Relaxed crystal structures

Ba2InV3O11 (P21/c), relaxed in HSE06:
{"group": "P2_1/c", "cell": {"a": 12, "b": 7.666, "c": 11.659, "beta": 103.13}, "sites": [["Ba", "4e", 0.0581, 0.2434, 0.3899], ["Ba", "4e", 0.2693, 0.7355, 0.941], ["In", "4e", 0.4986, 0.5421, 0.7711], ["V", "4e", 0.1872, 0.0139, 0.1678], ["V", "4e", 0.1925, 0.0261, 0.6717], ["V", "4e", 0.4054, 0.2493, 0.9522], ["O", "4e", 0.1135, 0.5646, 0.7607], ["O", "4e", 0.119, 0.5585, 0.0462], ["O", "4e", 0.1231, 0.5559, 0.5355], ["O", "4e", 0.1335, 0.5463, 0.2773], ["O", "4e", 0.1705, 0.2551, 0.6627], ["O", "4e", 0.2873, 0.132, 0.4324], ["O", "4e", 0.3232, 0.5633, 0.7025], ["O", "4e", 0.3315, 0.5361, 0.1951], ["O", "4e", 0.372, 0.0458, 0.965], ["O", "4e", 0.4698, 0.2285, 0.3269], ["O", "4e", 0.5057, 0.1816, 0.5773]]}

BaV2F12 (R-3m), relaxed in HSE06:
{"group": "R-3m", "cell": {"a": 7.422, "c": 15.212}, "sites": [["Ba", "3a", 0, 0, 0], ["V", "6c", 0, 0, 0.2354], ["F", "18h", 0.109, 0.891, 0.1639], ["F", "18h", 0.1143, 0.8857, 0.7002]]}

BaV2F12 (Fd-3), relaxed in HSE06:
{"group": "Fd-3", "origin": 2, "cell": {"a": 16.342}, "sites": [["Ba", "8a", 0.125, 0.125, 0.125], ["V", "16c", 0, 0, 0], ["F", "96g", 0.104, 0.0252, -0.0168]]}

BaV2F12 (Fd-3), relaxed in r2SCAN0:
{"group": "Fd-3", "origin": 2, "cell": {"a": 16.171}, "sites": [["Ba", "8a", 0.125, 0.125, 0.125], ["V", "16c", 0, 0, 0], ["F", "96g", 0.1042, 0.0264, -0.0176]]}

Ba2V3(PF6)F18 (R-3), relaxed in HSE06:
{"group": "R-3", "cell": {"a": 11.565, "c": 27.872}, "sites": [["Ba", "6c", 0, 0, 0.1246], ["P", "3a", 0, 0, 0], ["V", "9d", "5/6", "2/3", "1/6"], ["F", "18f", 0.8776, 0.8995, 0.0339], ["F", "18f", 0.946, 0.7307, 0.1179], ["F", "18f", 0.7591, 0.7583, 0.1449], ["F", "18f", 0.9457, 0.8106, 0.1995]]}

Ba2V3(BF4)F18 (R3), relaxed in HSE06:
{"group": "R3", "cell": {"a": 10.311, "c": 27.711}, "sites": [["Ba", "3a", 0, 0, 0.1272], ["Ba", "3a", 0, 0, 0.8751], ["B", "3a", 0, 0, 0.0193], ["F", "3a", 0, 0, 0.969], ["F", "9b", 0.9009, 0.8578, 0.0378], ["V", "9b", 1.0311, 0.683, 0.1841], ["F", "9b", 1.1012, 0.7978, 0.1319], ["F", "9b", 0.6371, 0.8295, 0.2211], ["F", "9b", 0.9263, 0.7804, 0.1931], ["F", "9b", 0.935, 0.5652, 0.2347], ["F", "9b", 1.1204, 0.5865, 0.1692], ["F", "9b", 0.8663, 0.5455, 0.1505]]}

Ba2V3(PF6)F18 (R3), no spin, relaxed in HSE06:
{"group": "R3", "cell": {"a": 10.297, "c": 27.922}, "sites": [["Ba", "3a", 0, 0, 0.1272], ["Ba", "3a", 0, 0, 0.8763], ["P", "3a", 0, 0, 0.0019], ["F", "9b", 0.9342, 0.8537, 0.0357], ["F", "9b", 0.0648, 0.1463, 0.9681], ["V", "9b", 0.0302, 0.6696, 0.1706], ["F", "9b", 0.0824, 0.789, 0.1193], ["F", "9b", 0.5927, 0.8086, 0.2014], ["F", "9b", 0.9493, 0.7822, 0.1911], ["F", "9b", 0.957, 0.5497, 0.2217], ["F", "9b", 0.0969, 0.5651, 0.1439], ["F", "9b", 0.8447, 0.5457, 0.1456]]}

Ba2V3(PF6)F18 (R32), relaxed in HSE06:
{"group": "R32", "cell": {"a": 10.314, "c": 27.982}, "sites": [["Ba", "6c", 0, 0, 0.3748], ["V", "9d", 0.6939, 0, 0], ["P", "3b", 0, 0, 0.5], ["F", "18f", 0.0424, 0.5903, 0.2821], ["F", "18f", 0.0439, 0.8292, 0.3108], ["F", "18f", 0.0727, 0.1464, 0.4663], ["F", "18f", 0.0837, 0.5569, 0.6381]]}

Ba2(VO)3(PF6)F12 (R32), relaxed in HSE06:
{"group": "R32", "cell": {"a": 10.193, "c": 30.915}, "sites": [["Ba", "6c", 0, 0, 0.3861], ["V", "9d", 0.6658, 0, 0], ["O", "9d", 0.8164, 0, 0], ["P", "3b", 0, 0, 0.5], ["F", "18f", 0.5816, 0.9461, 0.0532], ["F", "18f", 0.5266, 0.8068, 0.9865], ["F", "18f", 0.0737, 0.1481, 0.4695]]}

BaV2O2F8 (I-42d), relaxed in HSE06:
{"group": "I-42d", "cell": {"a": 13.478, "c": 9.416}, "sites": [["Ba", "4a", 0, 0, 0], ["V", "8d", 0.0854, 0.25, 0.125], ["O", "8d", 0.1993, 0.25, 0.125], ["F", "16e", 0.0476, 0.1331, 0.2022], ["F", "16e", 0.0501, 0.1917, -0.0407]]}

Ba(VO)2F8·H2O (Fdd2), relaxed in HSE06:
{"group": "Fdd2", "cell": {"a": 22.065, "b": 13.464, "c": 8.445}, "sites": [["Ba", "8a", 0, 0, 0], ["O", "8a", 0, 0, 0.3147], ["H", "16b", 0.0229, -0.0425, 0.3848], ["V", "16b", 0.1698, 0.0375, -0.0775], ["O", "16b", 0.2035, -0.0577, 0.867], ["F", "16b", 0.1208, 0.9974, 0.0818], ["F", "16b", 0.195, 0.133, 0.7951], ["F", "16b", 0.2161, 0.0919, 0.0753], ["F", "16b", 0.1503, 0.2891, 0.062]]}

Ba2TaV3O3F18 (R32), no spin, relaxed in HSE06:
{"group": "R32", "cell": {"a": 11.759, "c": 29.646}, "sites": [["Ba", "6c", 0, 0, 0.1243], ["Ta", "3a", 0, 0, 0], ["V", "9e", 0.5838, 0, 0.5], ["O", "9e", 0.7145, 0, 0.5], ["F", "18f", 0.0445, 0.8681, 0.8099], ["F", "18f", 0.0651, 0.1469, 0.0396], ["F", "18f", 0.0746, 0.5778, 0.5526]]}

Ba2(VO)3(PF6)F12 (R32), no spin, relaxed in HSE06:
{"group": "R32", "cell": {"a": 11.721, "c": 28.721}, "sites": [["Ba", "6c", 0, 0, 0.1221], ["P", "3a", 0, 0, 0], ["V", "9e", 0.586, 0, 0.5], ["O", "9e", 0.7172, 0, 0.5], ["F", "18f", 0.0425, 0.8666, 0.8093], ["F", "18f", 0.0641, 0.1289, 0.0328], ["F", "18f", 0.0744, 0.58, 0.5544]]}

Ba2V3MoO4F17 (P1), relaxed in HSE06:
{"group": "P1", "cell": {"a": 7.837, "b": 10.142, "c": 11.67, "alpha": 60.76, "beta": 63.69, "gamma": 45.74}, "sites": [["Ba", "1a", 0.1243, 0.1243, 0.1243], ["Ba", "1a", 0.6906, 0.8472, 0.5728], ["Mo", "1a", -0.4499, 0.1854, 1.2101], ["V", "1a", 0.2007, 0.9371, 0.482], ["V", "1a", 0.151, 0.3329, 0.7435], ["V", "1a", 0.7303, 0.7362, -0.0246], ["O", "1a", -0.0052, 0.9229, 0.574], ["O", "1a", 0.3778, 0.2543, 1.1167], ["O", "1a", 0.8469, 0.5286, 0.0701], ["O", "1a", 0.3528, 0.1613, 0.6811], ["F", "1a", 0.7736, 0.0649, 0.3363], ["F", "1a", -0.1492, 1.0283, 0.1166], ["F", "1a", 0.5634, 0.9679, 0.3256], ["F", "1a", 0.2198, 1.0462, 0.5557], ["F", "1a", 0.8919, 0.4773, 0.6666], ["F", "1a", 0.7503, 0.7112, 0.8236], ["F", "1a", 1.1755, 0.5197, 0.6373], ["F", "1a", 0.4114, 0.8566, 0.9943], ["F", "1a", 0.2872, 0.2844, -0.138], ["F", "1a", 0.3148, 0.3197, 0.3321], ["F", "1a", 0.0564, 0.1656, 0.3573], ["F", "1a", 0.6174, -0.1214, 1.0775], ["F", "1a", 0.9562, 0.7603, -0.1077], ["F", "1a", 0.4749, 0.7242, 0.5426], ["F", "1a", 0.6039, 0.3653, 0.126], ["F", "1a", 0.2958, 0.8409, 0.3513], ["F", "1a", -0.0132, 0.261, 0.8882]]}

Ba2V3(PF6)F18 (R3m), relaxed in HSE06:
{"group": "R3m", "cell": {"a": 7.379, "c": 30.109}, "sites": [["Ba", "3a", 0, 0, 0], ["Ba", "3a", 0, 0, 0.4981], ["P", "3a", 0, 0, 0.1174], ["V", "3a", 0, 0, 0.617], ["V", "3a", 0, 0, 0.3801], ["V", "3a", 0, 0, 0.8807], ["F", "9b", 0.898, 0.102, 0.0855], ["F", "9b", 0.1033, 0.8967, 0.1478], ["F", "9b", 0.8903, 0.1097, 0.581], ["F", "9b", 0.1147, 0.8853, 0.6497], ["F", "9b", 0.1097, 0.8903, 0.4161], ["F", "9b", 0.8851, 0.1149, 0.3476], ["F", "9b", 0.1096, 0.8904, 0.9167], ["F", "9b", 0.8849, 0.1151, 0.8481]]}

Ba2V3(PF6)F18 (P1), relaxed in HSE06:
{"group": "P1", "cell": {"a": 5.039, "b": 9.61, "c": 10.133, "alpha": 89.68, "beta": 99.14, "gamma": 88.49}, "sites": [["Ba", "1a", 0, 0, 0], ["Ba", "1a", 0.5254, 0.5049, 0.0058], ["P", "1a", 0.0527, 0.3095, 0.7688], ["F", "1a", 0.941, 0.4334, 0.8612], ["F", "1a", 0.1719, 0.1885, 0.6908], ["F", "1a", 0.8705, 0.3706, 0.6415], ["F", "1a", 0.2974, 0.4094, 0.7516], ["F", "1a", 0.2395, 0.2516, 0.9107], ["F", "1a", 0.8177, 0.2118, 0.8053], ["V", "1a", 0.5265, 0.8091, 0.7515], ["F", "1a", 0.42, 0.9423, 0.8651], ["F", "1a", 0.6523, 0.6805, 0.6624], ["F", "1a", 0.3179, 0.8816, 0.6201], ["F", "1a", 0.7995, 0.9176, 0.7418], ["F", "1a", 0.7428, 0.7407, 0.9087], ["F", "1a", 0.2836, 0.7008, 0.8025], ["V", "1a", 1.011, 0.3075, 0.2538], ["F", "1a", 0.1061, 0.4442, 0.1408], ["F", "1a", 0.8961, 0.1769, 0.3416], ["F", "1a", 0.2152, 0.3759, 0.3845], ["F", "1a", 0.7289, 0.4172, 0.265], ["F", "1a", 0.7955, 0.246, 0.0959], ["F", "1a", 0.2587, 0.1996, 0.1997], ["V", "1a", 0.4985, 0.8093, 0.255], ["F", "1a", 0.6011, 0.9441, 0.1444], ["F", "1a", 0.3803, 0.6789, 0.3425], ["F", "1a", 0.6943, 0.8784, 0.3889], ["F", "1a", 0.2135, 0.918, 0.2619], ["F", "1a", 0.2932, 0.7454, 0.0963], ["F", "1a", 0.7529, 0.7008, 0.2067]]}

BaV2O2F8 (P622), no spin, relaxed in HSE06:
{"group": "P622", "cell": {"a": 13.378, "c": 5.592}, "sites": [["Ba", "3f", 0.5, 0, 0], ["V", "6m", 0.2059, 0.4118, 0.5], ["O", "6m", 0.1397, 0.2794, 0.5], ["F", "12n", 0.3261, 0.4524, 0.2987], ["F", "12n", 0.3108, 0.4534, 0.7376]]}

BaV2O2F8 (P6), no spin, relaxed in HSE06:
{"group": "P6", "cell": {"a": 13.163, "c": 5.63}, "sites": [["Ba", "3c", 0.5, 0, 0], ["V", "6d", 0.2077, 0.4124, 0.5005], ["O", "6d", 0.1698, 0.2817, 0.5022], ["F", "6d", 0.3269, 0.4781, 0.2882], ["F", "6d", 0.3208, 0.4778, 0.7254], ["F", "6d", 0.1194, 0.4281, 0.2739], ["F", "6d", 0.1132, 0.428, 0.7121]]}

BaV2O2F8 (P622), relaxed in HSE06:
{"group": "P622", "cell": {"a": 13.378, "c": 5.592}, "sites": [["Ba", "3f", 0.5, 0, 0], ["V", "6m", 0.2059, 0.4118, 0.5], ["O", "6m", 0.1397, 0.2794, 0.5], ["F", "12n", 0.326, 0.4524, 0.2985], ["F", "12n", 0.3109, 0.4534, 0.7374]]}

BaV2O2F8 (P-1), relaxed in HSE06:
{"group": "P-1", "cell": {"a": 5.568, "b": 5.615, "c": 7.935, "alpha": 108.11, "beta": 108.43, "gamma": 91.02}, "sites": [["Ba", "1a", 0, 0, 0], ["V", "2i", 0.3488, 0.351, 0.7452], ["O", "2i", 0.3294, 0.3228, 0.5425], ["F", "2i", 0.1017, 0.1243, 0.7253], ["F", "2i", 0.1445, 0.5897, 0.7971], ["F", "2i", 0.384, 0.3985, 0.1023], ["F", "2i", 0.429, 0.8664, 0.1964]]}

BaV2O2F8 (P-1), relaxed in HSE06:
{"group": "P-1", "cell": {"a": 13.309, "b": 5.604, "c": 18.14, "alpha": 89.3, "beta": 112.41, "gamma": 90.88}, "sites": [["Ba", "1a", 0, 0, 0], ["Ba", "1d", 0.5, 0, 0], ["Ba", "2i", 0.4285, 0.9917, 0.3355], ["V", "2i", 0.2229, 0.5018, 0.9446], ["V", "2i", 0.549, 0.4943, 0.2008], ["V", "2i", 0.1618, 0.4958, 0.201], ["V", "2i", 0.6347, 0.5393, 0.4959], ["O", "2i", 0.1989, 0.521, 0.8551], ["O", "2i", 0.6649, 0.5062, 0.264], ["O", "2i", 0.0728, 0.4595, 0.2344], ["O", "2i", 0.7552, 0.4745, 0.5269], ["F", "2i", 0.3337, 0.293, 0.9836], ["F", "2i", 0.3246, 0.7301, -0.0097], ["F", "2i", 0.137, 0.2609, 0.9541], ["F", "2i", 0.1279, 0.6989, 0.9617], ["F", "2i", 0.485, 0.2458, 0.2315], ["F", "2i", 0.4688, 0.6819, 0.2375], ["F", "2i", 0.5542, 0.2981, 0.124], ["F", "2i", 0.5423, 0.7351, 0.132], ["F", "2i", 0.1244, 0.2962, 0.1167], ["F", "2i", 0.1144, 0.732, 0.1275], ["F", "2i", 0.2657, 0.2822, 0.2526], ["F", "2i", 0.2531, 0.7176, 0.2644], ["F", "2i", 0.5769, 0.3555, 0.5555], ["F", "2i", 0.633, 0.7829, 0.5604], ["F", "2i", 0.5723, 0.3242, 0.4175], ["F", "2i", 0.6146, 0.7593, 0.419]]}

BaV2O2F8 (P-1), relaxed in HSE06:
{"group": "P-1", "cell": {"a": 10.4, "b": 14.295, "c": 5.542, "alpha": 88.83, "beta": 90.68, "gamma": 92.42}, "sites": [["Ba", "1a", 0, 0, 0], ["Ba", "2i", 0.5269, 0.3044, -0.0003], ["V", "2i", 0.2465, 0.1695, 0.4836], ["V", "2i", 0.8018, 0.1906, 0.4977], ["V", "2i", 0.6745, 0.5036, 0.5376], ["O", "2i", 0.158, 0.2505, 0.428], ["O", "2i", 0.8771, 0.285, 0.4851], ["O", "2i", 0.8084, 0.5391, 0.4562], ["F", "2i", 0.189, 1.0779, 0.2847], ["F", "2i", 0.1685, 0.1013, 0.7224], ["F", "2i", 0.3799, 0.188, 0.28], ["F", "2i", 0.3562, 0.2136, 0.7154], ["F", "2i", 0.6875, 0.1953, 0.2497], ["F", "2i", 0.6663, 0.2093, 0.6902], ["F", "2i", 0.8905, 0.1129, 0.3131], ["F", "2i", 0.8709, 0.1292, 0.753], ["F", "2i", 0.561, 0.5626, 0.3332], ["F", "2i", 0.6322, 0.5889, 0.7578], ["F", "2i", 0.6431, 0.4022, 0.3511], ["F", "2i", 0.7007, 0.4236, 0.7856]]}
